Relaxed point defects in Sn3MgO7 (P-1)

Each is one defect in a periodic cell, named by the atoms that it adds and removes. Nearby atoms may have rearranged, and its site needn't be the most stable one. Unless it was free, the lattice is the bulk crystal's, which may come from another functional.

Sn in place of one O atom (Mg8O55Sn25, charge +2), loosely relaxed in r2SCAN:
88
Lattice="-6.4708 4.1929 -6.4603 7.5145 -2.6708 -6.3384 -9.3371 -7.0672 -0.1506" pbc="T T T"
O -0.826 0.017 -12.072
Sn -7.509 -4.631 -11.985
Sn -2.561 -0.877 -12.009
O -1.714 -2.588 -11.17
O -5.778 -4.804 -10.767
O -8.429 -5.249 -10.315
Sn 0.245 -2.556 -10.259
Mg -0.751 0.878 -10.277
Sn -5.3 -2.741 -10.052
O -2.953 -0.414 -10.049
O 2.968 -0.328 -9.938
O -6.104 -0.967 -9.286
O -0.342 -0.864 -9.28
Sn -6.882 -5.666 -9.122
Sn -3.448 1.376 -9.09
O -9.893 -2.972 -9.041
O 1.766 -2.894 -9.005
Mg -8.093 -2.136 -9.033
Mg -2.321 -1.992 -8.915
Mg 3.504 -2.023 -8.934
O -3.885 -3.125 -8.776
O -12.53 -3.625 -8.674
O -6.638 -3.584 -8.598
O -0.943 -3.439 -8.588
O -5 -5.692 -8.181
O -1.469 1.339 -8.237
O -7.969 -6.2 -7.511
Sn -3.921 -7.324 -7.404
O -2.22 -6.065 -7.449
Sn -10.8 -3.899 -7.428
Sn 0.752 -3.551 -7.418
Sn -6.219 -0.305 -7.372
O -4.444 0.826 -7.441
Sn -0.399 -0.228 -7.308
Sn -5.031 -3.813 -7.238
O -7.982 -1.259 -7.244
O 3.655 -1.237 -7.103
O -2.168 -1.145 -7.132
O -2.779 -8.804 -6.612
O -10.838 -1.999 -6.613
O -5.101 -1.82 -6.577
O 0.716 -1.755 -6.521
O -9.008 -3.824 -6.43
O 2.498 -3.786 -6.273
O -5.525 3.242 -6.323
O -3.256 -3.669 -6.24
Sn 0.603 -6.301 -6.114
O -11.95 -4.442 -5.883
O -0.298 -4.445 -5.8
O -6.183 -4.33 -5.729
Sn -9.033 -1.887 -5.683
Sn -7.914 -5.311 -5.592
Sn -3.323 -1.705 -5.59
Sn -4.395 1.736 -5.556
O -3.964 -6.405 -5.525
Sn -2.294 -5.225 -5.519
Sn 2.521 -1.743 -5.542
O -6.169 0.614 -5.513
O -0.34 0.652 -5.424
O -1.162 -6.828 -4.87
O -6.856 -6.93 -4.78
O -3.332 0.14 -4.657
O -7.43 -1.941 -4.392
O -1.557 -1.934 -4.389
O 4.211 -1.964 -4.278
Mg -11.806 -3.54 -4.12
O -10.129 -2.556 -4.088
Mg -6.011 -3.391 -4.011
Sn -4.932 -7.014 -3.884
Mg -0.116 -3.488 -3.928
O -4.254 -2.506 -3.911
O 1.55 -2.502 -3.925
Sn -1.36 0.127 -3.785
O -8.03 -4.594 -3.646
O -2.146 -4.579 -3.603
O -5.445 -5.185 -3.098
O -11.293 -5.206 -3.031
Sn -8.716 -2.846 -2.763
Sn -2.644 -2.765 -2.772
Mg -7.526 -6.267 -2.547
O 0.146 -0.186 -2.525
O -2.51 -0.776 -2.146
O -0.735 -2.854 -1.825
O -6.874 -2.827 -1.799
Sn -4.986 -4.692 -1.254
O -3.472 -3.341 -1.044
Sn -0.806 -0.984 -0.911
O -7.468 -5.389 -0.717

Sn in place of one O atom (Mg8O55Sn25, charge +4), loosely relaxed in r2SCAN:
88
Lattice="-6.4708 4.1929 -6.4603 7.5145 -2.6708 -6.3384 -9.3371 -7.0672 -0.1506" pbc="T T T"
Sn -7.415 -4.551 -12.083
O -0.926 -0.12 -12.128
Sn -2.764 -0.927 -12.003
O -4.479 -2.126 -11.866
O -7.452 -2.655 -11.144
O -1.695 -2.594 -11.112
O -5.699 -4.736 -10.824
O -8.367 -5.241 -10.445
Mg -0.739 0.947 -10.428
Sn -5.534 -2.722 -10.237
Sn 0.122 -2.409 -10.191
O -2.834 -0.373 -10.037
O 2.985 -0.344 -9.958
O -6.101 -0.961 -9.353
O -0.074 -0.652 -9.376
Sn -6.879 -5.636 -9.199
O 1.814 -2.939 -9.058
Mg -2.455 -2.137 -9.128
Sn -3.379 1.365 -9.092
O -9.849 -3.111 -9.018
Mg -8.162 -2.18 -8.975
O -4.093 -3.022 -8.886
Mg 3.519 -1.876 -8.76
O -12.537 -3.689 -8.646
O -6.691 -3.613 -8.58
O -0.85 -3.482 -8.58
O -4.942 -5.689 -8.254
O -7.277 1.283 -8.236
O -1.451 1.362 -8.175
O -7.895 -6.14 -7.527
O -1.993 -1.189 -7.477
Sn -3.882 -7.283 -7.353
O -2.144 -6.123 -7.428
Sn -10.833 -3.839 -7.395
Sn -6.165 -0.327 -7.432
Sn -0.271 -0.168 -7.415
O -4.454 0.818 -7.446
Sn -5.05 -3.848 -7.299
Sn 0.795 -3.722 -7.276
O -7.903 -1.276 -7.193
O 3.676 -1.099 -7.016
O 0.788 -1.75 -6.665
O -2.748 -8.807 -6.623
O -10.875 -1.898 -6.621
O -4.93 -1.812 -6.492
O -9.049 -3.794 -6.356
O 2.591 -3.63 -6.338
O -5.575 3.202 -6.314
O -3.265 -3.791 -6.23
Sn -2.855 -1.872 -5.927
O -11.909 -4.466 -5.812
O -6.177 -4.32 -5.728
O -0.387 -4.228 -5.745
Sn -9.072 -1.843 -5.677
Sn -7.946 -5.32 -5.627
Sn -4.372 1.768 -5.582
O -3.831 -6.399 -5.463
Sn -2.068 -5.304 -5.515
Sn 2.511 -1.685 -5.512
O -6.008 0.334 -5.357
O -0.343 0.56 -5.438
O -3.372 -0.066 -4.808
O -6.848 -6.877 -4.718
O -1.604 -2.006 -4.351
O -7.266 -1.917 -4.396
O 4.227 -1.913 -4.287
Sn -5.123 -1.475 -4.298
Mg -11.732 -3.499 -4.064
O -10.01 -2.535 -4.006
Mg -0.086 -3.449 -3.931
O 1.582 -2.491 -3.901
Sn -4.864 -6.991 -3.831
Mg -6.208 -3.909 -3.84
Sn -1.407 0.095 -3.785
O -8.042 -4.668 -3.635
O -2.264 -4.617 -3.575
O -11.358 -5.275 -3.002
O -5.376 -5.273 -2.843
Sn -8.602 -2.911 -2.687
Mg -7.541 -6.472 -2.589
Sn -2.712 -2.908 -2.638
O 0.068 -0.285 -2.527
O -2.622 -0.856 -2.188
O -6.637 -2.944 -1.872
O -3.862 -3.397 -1.076
Sn -5.565 -4.617 -0.906
Sn -0.879 -1.002 -0.883
O -7.352 -5.506 -0.842

Sn in place of one O atom (Mg8O55Sn25, charge +6), loosely relaxed in r2SCAN:
88
Lattice="-6.4708 4.1929 -6.4603 7.5145 -2.6708 -6.3384 -9.3371 -7.0672 -0.1506" pbc="T T T"
O -1.079 0 -12.287
Sn -7.566 -4.483 -12.103
Sn -2.754 -1.066 -11.967
O -4.534 -2.139 -11.876
O -1.648 -2.61 -11.118
O -5.791 -4.733 -10.91
O -8.441 -5.346 -10.479
Mg -0.759 0.746 -10.496
Sn -5.568 -2.742 -10.269
Sn 0.291 -2.723 -10.22
O -2.884 -0.4 -10.001
O 2.907 -0.332 -9.97
Sn -6.858 -5.597 -9.272
O -0.392 -0.956 -9.308
Mg -2.344 -2.257 -9.199
O -6.082 -1.09 -9.218
O -9.896 -3.148 -9.018
O -4.051 -3.049 -9.014
Mg -8.181 -2.204 -9.009
Mg 3.392 -2.113 -8.952
Sn -3.408 1.296 -9.045
O 1.68 -2.909 -8.828
O -12.578 -3.764 -8.66
O -6.713 -3.627 -8.614
O -0.907 -3.551 -8.539
O -4.95 -5.615 -8.307
O -1.518 1.192 -8.021
O -7.783 -6.121 -7.569
Sn -3.879 -7.161 -7.454
O -2.16 -6.04 -7.461
Sn -0.07 -0.165 -7.537
Sn -10.864 -3.89 -7.388
Sn -4.996 -3.754 -7.38
O -4.498 0.812 -7.436
Sn 0.756 -3.818 -7.279
O -8.069 -1.189 -7.281
O 3.761 -1.153 -7.282
Sn -6.272 -0.315 -7.347
O -2.803 -8.743 -6.778
O -11.017 -1.993 -6.594
O -5.111 -1.809 -6.592
O 0.816 -1.696 -6.451
O -5.642 3.324 -6.507
O -9.054 -3.783 -6.433
O 2.584 -3.769 -6.345
O -3.184 -3.569 -6.336
Sn -7.786 -5.154 -5.707
O -11.889 -4.685 -5.737
O -5.987 -4.373 -5.741
O -0.382 -4.197 -5.705
Sn 2.917 -1.916 -5.73
Sn -9.13 -1.824 -5.716
Sn -2.139 -5.194 -5.58
Sn -4.615 1.85 -5.608
O -3.882 -6.388 -5.489
O -6.311 0.655 -5.524
O -0.175 0.65 -5.529
Sn -3.545 -1.803 -5.375
O -6.985 -7.113 -4.855
O -1.58 -1.378 -4.867
O -1.069 -6.806 -4.688
O -3.695 0.134 -4.705
Sn 0.438 -1.079 -4.483
O -7.405 -2.034 -4.446
Sn -1.792 0.716 -4.278
O 4.263 -1.966 -4.237
Mg -11.77 -3.304 -4.141
O -10.05 -2.508 -4.054
O 1.512 -2.657 -3.979
Mg -6.006 -3.558 -3.898
Sn -4.887 -6.973 -3.83
Mg -0.158 -3.845 -3.821
O -4.301 -2.621 -3.766
O -8.001 -4.661 -3.739
O -2.138 -4.524 -3.624
O -11.225 -4.974 -3.09
O -5.57 -5.316 -2.897
Sn -8.608 -2.936 -2.781
O -0.004 -0.099 -2.826
Mg -7.542 -6.268 -2.554
Sn -2.799 -2.956 -2.513
O -2.615 -0.88 -2.308
O -6.678 -2.997 -1.856
O -0.772 -2.844 -1.945
Sn -0.982 -0.907 -1.062
O -3.867 -3.565 -0.983
Sn -5.641 -4.637 -0.918
O -7.45 -5.443 -0.815

Sn in place of one O atom (Mg8O55Sn25, charge +3, atomic moments summing to 0.8 μB), loosely relaxed in r2SCAN:
88
Lattice="-6.4708 4.1929 -6.4603 7.5145 -2.6708 -6.3384 -9.3371 -7.0672 -0.1506" pbc="T T T"
Sn -7.419 -4.568 -12.084
O -0.93 -0.11 -12.121
Sn -2.767 -0.93 -11.976
O -4.503 -2.122 -11.842
O -7.441 -2.687 -11.162
O -1.711 -2.591 -11.077
O -5.708 -4.76 -10.816
O -8.374 -5.248 -10.437
Mg -0.747 0.938 -10.417
Sn -5.539 -2.734 -10.232
Sn 0.109 -2.404 -10.178
O -2.827 -0.363 -10.02
O 2.984 -0.357 -9.947
O -6.061 -0.96 -9.362
O -0.066 -0.648 -9.363
Sn -6.882 -5.648 -9.195
O 1.808 -2.943 -9.06
Mg -2.462 -2.135 -9.113
Sn -3.391 1.37 -9.09
O -9.858 -3.102 -9.015
Mg -8.157 -2.189 -8.981
O -4.078 -3.066 -8.915
Mg 3.536 -1.898 -8.763
O -12.536 -3.684 -8.651
O -6.694 -3.619 -8.582
O -0.85 -3.477 -8.566
O -4.95 -5.69 -8.242
O -1.454 1.366 -8.175
O -7.903 -6.136 -7.523
O -2.004 -1.183 -7.471
Sn -6.182 -0.315 -7.453
Sn -3.875 -7.288 -7.363
O -2.14 -6.121 -7.437
Sn -10.839 -3.846 -7.392
Sn -0.285 -0.171 -7.403
O -4.467 0.84 -7.447
Sn -5.041 -3.833 -7.305
Sn 0.802 -3.72 -7.275
O -7.908 -1.29 -7.194
O 3.674 -1.095 -7.023
O 0.8 -1.745 -6.67
O -2.746 -8.806 -6.622
O -10.9 -1.919 -6.608
O -4.924 -1.794 -6.589
O -9.053 -3.785 -6.36
O 2.601 -3.63 -6.342
O -5.586 3.192 -6.303
O -3.254 -3.783 -6.233
Sn -2.854 -1.854 -5.911
O -11.924 -4.462 -5.816
O -0.369 -4.242 -5.755
O -6.17 -4.32 -5.732
Sn -9.091 -1.828 -5.676
Sn -7.944 -5.306 -5.627
Sn -4.378 1.758 -5.574
O -3.829 -6.401 -5.47
Sn -2.051 -5.313 -5.521
Sn 2.513 -1.688 -5.514
O -6.037 0.341 -5.366
O -0.338 0.587 -5.438
O -3.371 -0.041 -4.805
O -6.847 -6.876 -4.724
O -7.339 -1.921 -4.39
O -1.523 -1.947 -4.415
O 4.226 -1.909 -4.285
Sn -5.145 -1.487 -4.336
Mg -11.739 -3.504 -4.068
O -10.033 -2.54 -4.009
Mg -0.119 -3.452 -3.93
O 1.577 -2.504 -3.91
Sn -4.865 -6.984 -3.838
Mg -6.201 -3.884 -3.84
Sn -1.383 0.09 -3.77
O -8.032 -4.656 -3.637
O -2.15 -4.674 -3.599
O -11.328 -5.248 -3.014
O -5.397 -5.274 -2.84
Sn -2.801 -2.951 -2.655
Sn -8.609 -2.896 -2.702
Mg -7.521 -6.448 -2.592
O 0.105 -0.273 -2.515
O -2.57 -0.783 -2.178
O -6.634 -2.941 -1.876
O -0.83 -2.914 -1.786
O -3.832 -3.477 -0.952
Sn -5.565 -4.61 -0.886
Sn -0.888 -1.009 -0.895
O -7.345 -5.512 -0.835

Sn in place of one O atom (Mg8O55Sn25, charge +5, atomic moments summing to 0.7 μB), loosely relaxed in r2SCAN:
88
Lattice="-6.4708 4.1929 -6.4603 7.5145 -2.6708 -6.3384 -9.3371 -7.0672 -0.1506" pbc="T T T"
O -1.083 0.028 -12.229
Sn -7.527 -4.491 -12.095
Sn -2.747 -1.064 -11.968
O -4.517 -2.144 -11.879
O -1.646 -2.602 -11.129
O -5.807 -4.725 -10.864
O -8.44 -5.327 -10.49
Mg -0.769 0.776 -10.423
Sn -5.582 -2.738 -10.265
Sn 0.287 -2.695 -10.231
O -2.844 -0.401 -9.997
O 2.959 -0.324 -9.974
O -0.256 -0.906 -9.376
Sn -6.931 -5.633 -9.212
Mg -2.374 -2.283 -9.192
O -6.115 -1.067 -9.237
O -9.922 -3.102 -9.05
Sn -3.41 1.312 -9.066
O -4.093 -3.028 -8.985
Mg -8.196 -2.183 -9.007
Mg 3.296 -2.052 -8.98
O 1.688 -2.986 -8.864
O -12.626 -3.702 -8.747
O -6.757 -3.636 -8.599
O -0.913 -3.533 -8.547
O -5.012 -5.628 -8.269
O -1.529 1.307 -8.152
O -8.01 -6.178 -7.565
Sn -3.864 -7.149 -7.465
O -2.139 -6.048 -7.469
Sn -0.36 -0.267 -7.478
O -4.494 0.808 -7.461
Sn -10.912 -3.829 -7.428
Sn -5.046 -3.763 -7.363
Sn 0.746 -3.812 -7.285
O -8.038 -1.217 -7.258
O 3.767 -1.13 -7.326
Sn -6.248 -0.336 -7.34
O -2.768 -8.742 -6.793
O -10.973 -1.906 -6.664
O -5.086 -1.821 -6.572
O -5.606 3.306 -6.46
O -9.122 -3.785 -6.42
O 2.6 -3.781 -6.369
O -3.19 -3.637 -6.373
O 0.857 -1.743 -6.443
O -11.983 -4.476 -5.852
O -6.082 -4.391 -5.759
Sn 2.942 -1.925 -5.783
Sn -7.889 -5.193 -5.723
O -0.359 -4.264 -5.713
Sn -9.138 -1.824 -5.716
Sn -2.13 -5.219 -5.582
Sn -4.511 1.829 -5.62
O -3.892 -6.382 -5.511
Sn -3.364 -1.785 -5.533
O -6.216 0.626 -5.507
O -0.323 0.562 -5.376
O -6.999 -7.11 -4.902
O -1.071 -6.815 -4.69
O -3.47 0.137 -4.745
O -1.474 -1.779 -4.474
Sn 0.508 -1.124 -4.495
O -7.424 -2.025 -4.448
O 4.257 -1.938 -4.282
Mg -11.796 -3.34 -4.19
Mg -5.97 -3.485 -3.969
O 1.522 -2.716 -3.962
O -10.093 -2.45 -4.046
Sn -4.919 -6.942 -3.86
O -4.232 -2.533 -3.897
Mg -0.225 -3.8 -3.834
Sn -1.69 0.446 -3.818
O -8.056 -4.676 -3.747
O -2.167 -4.558 -3.621
O -11.122 -4.905 -3.098
O -5.572 -5.255 -2.947
Sn -8.624 -2.93 -2.81
O 0.069 -0.185 -2.753
Sn -2.776 -2.894 -2.613
Mg -7.523 -6.238 -2.546
O -2.574 -0.737 -2.253
O -6.68 -2.982 -1.891
O -0.818 -2.847 -1.861
Sn -5.617 -4.579 -0.962
O -3.851 -3.467 -1.049
Sn -0.932 -0.96 -0.942
O -7.407 -5.436 -0.803

Sn in place of one Mg atom (Mg15O112Sn49, charge +2), loosely relaxed in r2SCAN:
176
Lattice="11.0211 4.3455 -6.2559 -7.6532 -9.7889 -6.5572 -12.3014 4.142 -6.5285" pbc="T T T"
Sn -8.078 -0.297 -18.47
O -6.38 -0.495 -17.219
Mg -10.742 -1.993 -16.861
Mg -4.915 -1.941 -16.804
O -9.04 -1.036 -16.825
Sn -6.141 1.504 -16.66
O -12.814 -3.185 -16.529
O -6.983 -3.141 -16.475
Sn -7.555 -1.403 -15.555
O -4.675 1.23 -15.363
O -7.324 0.668 -15.016
O -11.439 -1.474 -14.713
O -5.616 -1.422 -14.653
Sn -10.359 -3.091 -13.851
O -8.614 -1.92 -13.923
O -2.784 -1.871 -13.863
Sn -4.533 -3.022 -13.776
O -12.129 -4.023 -13.701
Sn -5.64 0.456 -13.727
O -6.291 -3.976 -13.626
O -0.474 -3.94 -13.568
O -2.794 3.055 -13.553
O -15.047 -4.644 -13.151
O -9.206 -4.593 -13.095
O -3.376 -4.528 -13.032
O 2.445 -4.484 -12.958
O -5.693 2.413 -13.002
O 0.119 2.462 -12.951
O -9.695 0.479 -12.801
O -3.858 0.527 -12.725
O -12.625 -0.135 -12.248
O -6.789 -0.093 -12.182
Sn -13.256 -4.591 -12.144
Sn -7.429 -4.541 -12.072
Sn -14.377 -1.092 -12.088
O -0.942 -0.051 -12.117
Sn -9.754 2.428 -12.057
O -3.278 6.925 -12.097
Sn -1.597 -4.489 -12
O -16.144 -2.234 -12.024
O -10.3 -2.194 -11.954
Sn -8.558 -1.029 -12.024
Sn -2.715 -0.975 -11.97
Sn -3.904 2.476 -11.983
Sn 1.889 2.539 -11.958
O -4.466 -2.131 -11.891
Sn 3.064 -0.979 -11.924
O -6.801 4.835 -11.851
Sn -5.045 5.994 -11.93
Sn 0.782 6.034 -11.882
O 1.349 -2.109 -11.819
O -0.947 4.859 -11.801
O -13.308 -2.696 -11.229
O -7.472 -2.646 -11.163
O -1.644 -2.592 -11.102
O -3.966 4.374 -11.087
O 4.19 -2.519 -11.013
O 1.889 4.402 -11.013
O -11.566 -4.777 -10.885
O -5.73 -4.722 -10.81
O -8.059 2.252 -10.808
O 0.096 -4.675 -10.747
O -2.218 2.3 -10.731
O 3.631 2.351 -10.656
Mg -10.104 -6.238 -10.478
O -14.236 -5.344 -10.51
Mg -12.419 0.721 -10.462
Mg -4.27 -6.195 -10.417
O -8.4 -5.298 -10.437
O -2.572 -5.249 -10.371
Mg -6.597 0.782 -10.393
O -10.726 1.669 -10.423
O -4.89 1.719 -10.358
Sn -11.357 -2.739 -10.32
Sn -5.532 -2.675 -10.273
Mg -0.782 0.825 -10.334
O 0.935 1.768 -10.317
Sn 0.284 -2.644 -10.187
Sn 5.018 0.874 -10.212
Sn -7.863 4.28 -10.218
Sn -2.021 4.338 -10.167
O -12.19 -7.445 -10.148
O -6.341 -7.38 -10.063
O -14.526 -0.467 -10.123
O -8.664 -0.411 -10.062
Sn 3.808 4.454 -10.114
O -2.817 -0.351 -10.007
O 3.106 -0.224 -9.941
O -11.937 -0.993 -9.412
O -6.092 -0.94 -9.343
O -0.233 -0.874 -9.284
O -2.583 6.083 -9.258
Sn -12.743 -5.688 -9.241
Sn -6.905 -5.627 -9.172
O 5.645 -0.806 -9.2
Sn -9.233 1.331 -9.151
O 3.236 6.152 -9.182
Sn -1.081 -5.583 -9.094
Mg -13.986 -2.184 -9.077
Sn -3.401 1.385 -9.084
O -9.863 -3.073 -9.046
O -4.026 -2.998 -9.006
Mg -8.161 -2.129 -9.023
Mg -2.324 -2.068 -8.985
Sn 2.329 1.484 -8.965
O -6.365 3.946 -8.96
O 1.784 -2.956 -8.919
Mg 3.494 -2.079 -8.861
O -0.523 3.986 -8.9
O 5.287 4.018 -8.854
Mg -4.659 4.884 -8.927
Mg 1.159 4.955 -8.854
O -12.534 -3.651 -8.675
O -6.692 -3.596 -8.589
O -9.036 3.367 -8.584
O -0.877 -3.538 -8.54
O -3.195 3.419 -8.52
O 2.63 3.479 -8.463
O -10.796 -5.733 -8.327
O -13.103 1.249 -8.302
O -4.973 -5.666 -8.234
O -7.289 1.291 -8.24
O -1.45 1.343 -8.174
O 4.384 1.386 -8.163
Sn -9.734 -7.348 -7.476
O -7.975 -6.178 -7.544
O -2.155 -6.102 -7.462
O -10.285 0.782 -7.514
Sn -3.884 -7.289 -7.393
Sn -10.843 -3.84 -7.427
Sn -4.972 -3.767 -7.393
Sn -12.037 -0.373 -7.447
Sn -6.202 -0.317 -7.389
O -4.45 0.827 -7.446
O 1.362 0.881 -7.351
Sn 0.815 -3.728 -7.278
Sn -0.387 -0.274 -7.316
O 7.168 0.956 -7.315
Sn -7.337 3.186 -7.329
Sn -1.505 3.239 -7.263
O -5.662 -8.209 -7.23
O -7.96 -1.273 -7.223
O -2.146 -1.215 -7.194
Sn 5.458 -0.235 -7.16
Sn 4.321 3.324 -7.189
O 3.684 -1.142 -7.108
O -5.082 -1.843 -6.579
O 0.768 -1.768 -6.552
O -9.053 -3.781 -6.383
O -11.385 3.193 -6.379
O -3.26 -3.724 -6.278
O -5.555 3.239 -6.315
O 0.281 3.287 -6.245
O 6.1 3.34 -6.182
O -6.152 -4.33 -5.783
O -8.462 2.607 -5.767
O -2.63 2.665 -5.702
O 3.19 2.71 -5.659
Sn -3.26 -1.748 -5.639
Sn -4.402 1.745 -5.558
O -6.142 0.57 -5.49
Sn 1.408 1.79 -5.455
O -0.329 0.609 -5.412
O -3.336 0.106 -4.694
O 2.502 0.178 -4.623
O -1.63 -1.971 -4.334
O -4.275 -2.516 -3.936
Sn -1.392 0.085 -3.781
O -1.964 1.824 -2.876
O 3.872 1.89 -2.796
Sn -2.72 -2.881 -2.65
O 0.096 -0.251 -2.508
Mg -4.031 0.636 -2.542
Mg 1.803 0.69 -2.456
O -2.569 -0.84 -2.132
Sn -0.864 -0.997 -0.864

Mg in place of one Sn atom (Mg17O112Sn47, charge -2), loosely relaxed in r2SCAN:
176
Lattice="11.0211 4.3455 -6.2559 -7.6532 -9.7889 -6.5572 -12.3014 4.142 -6.5285" pbc="T T T"
Sn -8.044 -0.255 -18.42
O -6.416 -0.533 -17.191
Mg -10.757 -2.014 -16.873
Mg -4.943 -1.891 -16.797
O -9.08 -1.077 -16.839
Mg -6.132 1.572 -16.659
O -12.816 -3.191 -16.55
O -7.021 -3.169 -16.458
Sn -7.549 -1.355 -15.585
O -4.686 1.22 -15.378
O -7.41 0.585 -14.932
O -11.434 -1.481 -14.725
O -5.591 -1.459 -14.654
Sn -10.348 -3.089 -13.857
O -8.603 -1.958 -13.937
O -2.766 -1.883 -13.858
Sn -4.531 -3.032 -13.804
Sn -5.666 0.5 -13.831
O -12.111 -4.039 -13.702
O -6.281 -4.006 -13.63
O -0.463 -3.935 -13.574
O -2.779 3.03 -13.55
O -15.024 -4.655 -13.174
O -9.21 -4.603 -13.095
O -3.378 -4.535 -13.038
O 2.465 -4.484 -12.96
O -5.723 2.428 -12.962
O 0.14 2.474 -12.95
O -9.722 0.452 -12.766
O -3.892 0.505 -12.695
O -12.644 -0.162 -12.274
O -6.751 -0.107 -12.201
Sn -13.254 -4.591 -12.145
Sn -7.425 -4.543 -12.081
Sn -14.424 -1.115 -12.093
Sn -8.523 -1.032 -12.063
O -0.96 -0.036 -12.117
Sn -9.753 2.418 -12.07
O -3.287 6.916 -12.108
Sn -1.6 -4.48 -12.013
O -16.114 -2.245 -12.042
O -10.28 -2.207 -11.953
Sn -2.728 -0.979 -11.964
Sn -3.928 2.457 -12.001
Sn -5.055 5.973 -11.955
O -4.448 -2.175 -11.885
Sn 3.117 -0.963 -11.879
Sn 1.923 2.512 -11.923
O -6.804 4.822 -11.885
Sn 0.779 6.05 -11.865
O 1.321 -2.081 -11.843
O -0.96 4.861 -11.812
O -13.278 -2.704 -11.239
O -7.464 -2.652 -11.174
O -1.637 -2.591 -11.1
O -3.965 4.359 -11.087
O 4.125 -2.535 -11.035
O 1.866 4.413 -11.03
O -11.554 -4.781 -10.884
O -5.736 -4.73 -10.814
O 0.094 -4.674 -10.753
O -8.062 2.241 -10.799
O -2.229 2.287 -10.73
O 3.611 2.345 -10.662
Mg -10.104 -6.243 -10.474
O -14.214 -5.374 -10.524
Mg -12.44 0.705 -10.482
Mg -4.274 -6.197 -10.385
O -8.398 -5.302 -10.445
O -2.574 -5.244 -10.38
Mg -6.591 0.774 -10.424
O -10.733 1.663 -10.43
Sn -11.357 -2.733 -10.325
Sn -5.526 -2.685 -10.262
Mg -0.765 0.825 -10.327
O -4.894 1.723 -10.341
O 0.934 1.774 -10.285
Sn 0.321 -2.632 -10.186
Mg 5.076 0.8 -10.231
Sn -7.855 4.29 -10.244
Sn -2.023 4.327 -10.181
O -12.166 -7.434 -10.146
O -6.349 -7.382 -10.077
O -14.444 -0.443 -10.134
O -8.654 -0.414 -10.083
Sn 3.803 4.383 -10.11
O -2.833 -0.368 -9.992
O 2.98 -0.3 -9.932
O -11.892 -0.98 -9.416
O -6.089 -0.936 -9.352
O -0.268 -0.886 -9.277
O -2.607 6.059 -9.261
Sn -12.739 -5.681 -9.236
Sn -6.909 -5.633 -9.163
O 5.528 -0.855 -9.168
Sn -9.236 1.324 -9.161
O 3.238 6.129 -9.21
Sn -1.077 -5.584 -9.108
O -9.859 -3.077 -9.055
Mg -14.049 -2.208 -9.082
Sn -3.401 1.376 -9.083
O -4.038 -3.019 -8.983
Mg -8.161 -2.125 -9.032
Mg -2.329 -2.081 -8.95
Sn 2.435 1.431 -9.016
O -6.36 3.942 -8.974
O 1.809 -2.942 -8.903
Mg 3.614 -2.054 -8.939
O -0.535 3.986 -8.901
Mg -4.655 4.886 -8.937
Mg 1.166 4.938 -8.871
O 5.296 4.054 -8.833
O -12.523 -3.646 -8.675
O -6.702 -3.586 -8.621
O -0.867 -3.538 -8.554
O -9.028 3.364 -8.594
O -3.198 3.414 -8.524
O 2.624 3.478 -8.46
O -10.796 -5.728 -8.331
O -4.974 -5.664 -8.267
O -13.117 1.252 -8.305
O -7.29 1.292 -8.245
O -1.461 1.343 -8.17
O 4.347 1.415 -8.079
O -7.991 -6.159 -7.551
Sn -9.713 -7.344 -7.464
O -2.122 -6.125 -7.494
Sn -12.037 -0.371 -7.457
O -10.292 0.8 -7.517
Sn -10.832 -3.834 -7.416
Sn -6.211 -0.317 -7.388
O -4.461 0.843 -7.449
O 1.357 0.905 -7.383
Sn -3.895 -7.27 -7.342
Sn -5.011 -3.78 -7.342
Sn 0.821 -3.729 -7.285
Sn -0.376 -0.271 -7.314
Sn 5.448 -0.242 -7.274
O 7.2 0.954 -7.315
Sn -7.335 3.186 -7.332
Sn -1.505 3.236 -7.265
O -5.661 -8.219 -7.244
O -7.974 -1.264 -7.236
O -2.148 -1.203 -7.161
Sn 4.316 3.295 -7.194
O 3.659 -1.157 -7.094
O -5.056 -1.811 -6.635
O 0.75 -1.775 -6.539
O -9.059 -3.79 -6.391
O -11.38 3.201 -6.381
O -3.223 -3.714 -6.343
O -5.541 3.236 -6.327
O 0.273 3.283 -6.24
O 6.102 3.347 -6.176
O -6.172 -4.304 -5.809
O -8.457 2.615 -5.769
O -2.637 2.671 -5.706
Sn -3.283 -1.776 -5.601
Sn -4.409 1.736 -5.55
O 3.184 2.741 -5.626
O -6.148 0.57 -5.486
Sn 1.426 1.784 -5.48
O -0.324 0.625 -5.415
O -3.326 0.121 -4.695
O 2.501 0.174 -4.62
O -1.585 -1.944 -4.346
O -4.256 -2.536 -3.966
Sn -1.379 0.085 -3.78
O -1.949 1.831 -2.875
O 3.876 1.883 -2.777
Sn -2.761 -2.868 -2.692
O 0.115 -0.245 -2.512
Mg -4.016 0.637 -2.546
Mg 1.819 0.7 -2.458
O -2.55 -0.822 -2.137
Sn -0.851 -0.992 -0.862
